Relaxed crystal structures

BaTeS3 (R3m), relaxed in r2SCAN:
{"group": "R3m", "cell": {"a": 6.986, "c": 10.911}, "sites": [["Ba", "3a", 0, 0, 0.5], ["Te", "3a", 0, 0, 0.1555], ["S", "9b", -0.1811, -0.3622, 0.0839]]}

TlAsS3 (P21/c), relaxed in r2SCAN:
{"group": "P2_1/c", "cell": {"a": 6.733, "b": 12.119, "c": 6.657, "beta": 94.4}, "sites": [["Tl", "4e", 0.2171, -0.0387, 0.7431], ["As", "4e", 0.7256, 0.7928, 0.7916], ["S", "4e", 0.5052, 0.745, 0.5273], ["S", "4e", 0.7634, -0.0336, 0.7856], ["S", "4e", 0.9759, 0.6895, 0.8124]]}

PbTeS3 (P212121), relaxed in r2SCAN:
{"group": "P2_12_12_1", "cell": {"a": 7.44, "b": 6.534, "c": 11.569}, "sites": [["Pb", "4a", 0.2415, 0.2612, 0.3289], ["Te", "4a", -0.0568, 0.2628, 0.9989], ["S", "4a", 0.1085, 0.3261, 0.8241], ["S", "4a", 0.1049, 0.4761, 0.1315], ["S", "4a", 0.0569, -0.0643, 0.0492]]}

PbGeS3 (P21/c), relaxed in r2SCAN:
{"group": "P2_1/n", "cell": {"a": 7.763, "b": 7.624, "c": 10.18, "beta": 84}, "sites": [["Pb", "4e", 0.0373, 0.5839, 0.2119], ["Ge", "4e", -0.0165, 0.1628, 0.0874], ["S", "4e", -0.1632, -0.0942, 0.096], ["S", "4e", 0.1152, 0.2277, 0.2587], ["S", "4e", -0.1943, 0.3762, 0.0481]]}

SrTeS3 (P212121), relaxed in r2SCAN:
{"group": "P2_12_12_1", "cell": {"a": 7.502, "b": 6.338, "c": 11.818}, "sites": [["Sr", "4a", 0.2597, 0.1847, 0.3213], ["Te", "4a", -0.0571, 0.2463, 0.9973], ["S", "4a", 0.1081, 0.3151, 0.8262], ["S", "4a", 0.0951, 0.4481, 0.1371], ["S", "4a", 0.0462, -0.0949, 0.0419]]}
